Relaxed crystal structures

Li2BaCd2Ge2 (R-3m), relaxed in r2SCAN+rVV10:
{"group": "R-3m", "cell": {"a": 4.573, "c": 25.994}, "sites": [["Ba", "3a", 0, 0, 0], ["Cd", "6c", 0, 0, 0.1358], ["Li", "6c", 0, 0, 0.4343], ["Ge", "6c", 0, 0, 0.2464]]}

Li4ThGe2 (R-3m), relaxed in r2SCAN:
{"group": "R-3m", "cell": {"a": 4.42, "c": 23.332}, "sites": [["Th", "3a", 0, 0, 0], ["Li", "6c", 0, 0, 0.1399], ["Li", "6c", 0, 0, 0.4302], ["Ge", "6c", 0, 0, 0.2562]]}

Li4ThGe2 (R-3m), relaxed in r2SCAN+rVV10:
{"group": "R-3m", "cell": {"a": 4.406, "c": 23.26}, "sites": [["Th", "3a", 0, 0, 0], ["Li", "6c", 0, 0, 0.1399], ["Li", "6c", 0, 0, 0.4306], ["Ge", "6c", 0, 0, 0.2561]]}

Li4CeSi2 (R-3m), relaxed in r2SCAN+rVV10:
{"group": "R-3m", "cell": {"a": 4.409, "c": 22.561}, "sites": [["Ce", "3a", 0, 0, 0], ["Li", "6c", 0, 0, 0.1397], ["Li", "6c", 0, 0, 0.4265], ["Si", "6c", 0, 0, 0.2589]]}

Li4CeSn2 (R-3m), relaxed in r2SCAN+rVV10:
{"group": "R-3m", "cell": {"a": 4.746, "c": 23.852}, "sites": [["Ce", "3a", 0, 0, 0], ["Li", "6c", 0, 0, 0.1376], ["Li", "6c", 0, 0, 0.4257], ["Sn", "6c", 0, 0, 0.258]]}

Li4CeGe2 (R-3m), relaxed in r2SCAN+rVV10:
{"group": "R-3m", "cell": {"a": 4.424, "c": 22.691}, "sites": [["Ce", "3a", 0, 0, 0], ["Li", "6c", 0, 0, 0.1399], ["Li", "6c", 0, 0, 0.4271], ["Ge", "6c", 0, 0, 0.2587]]}

Li4CeSn2 (R-3m), relaxed in LDA:
{"group": "R-3m", "cell": {"a": 4.624, "c": 23.079}, "sites": [["Ce", "3a", 0, 0, 0], ["Li", "6c", 0, 0, 0.1379], ["Li", "6c", 0, 0, 0.4264], ["Sn", "6c", 0, 0, 0.2596]]}

Li2CeCu2Si2 (R-3m), relaxed in r2SCAN+rVV10:
{"group": "R-3m", "cell": {"a": 4.083, "c": 23.584}, "sites": [["Ce", "3a", 0, 0, 0], ["Li", "6c", 0, 0, 0.1395], ["Cu", "6c", 0, 0, 0.4232], ["Si", "6c", 0, 0, 0.2531]]}

Bi2Sb2Te3 (R-3m), relaxed in r2SCAN:
{"group": "R-3m", "cell": {"a": 4.396, "c": 43.316}, "sites": [["Sb", "6c", 0, 0, 0.1494], ["Bi", "6c", 0, 0, 0.286], ["Te", "3a", 0, 0, 0], ["Te", "6c", 0, 0, 0.4205]]}

Bi2Sb2Se3 (R-3m), relaxed in r2SCAN:
{"group": "R-3m", "cell": {"a": 4.194, "c": 42.98}, "sites": [["Sb", "6c", 0, 0, 0.1484], ["Bi", "6c", 0, 0, 0.2887], ["Se", "3a", 0, 0, 0], ["Se", "6c", 0, 0, 0.4138]]}

Sb4Te2Se (R-3m), relaxed in r2SCAN+rVV10:
{"group": "R-3m", "cell": {"a": 4.234, "c": 42.001}, "sites": [["Sb", "6c", 0, 0, 0.1482], ["Sb", "6c", 0, 0, 0.2915], ["Se", "3a", 0, 0, 0], ["Te", "6c", 0, 0, 0.4161]]}

Sb4Te2Se (R-3m), relaxed in LDA:
{"group": "R-3m", "cell": {"a": 4.212, "c": 39.704}, "sites": [["Sb", "6c", 0, 0, 0.1471], ["Sb", "6c", 0, 0, 0.2903], ["Se", "3a", 0, 0, 0], ["Te", "6c", 0, 0, 0.4196]]}
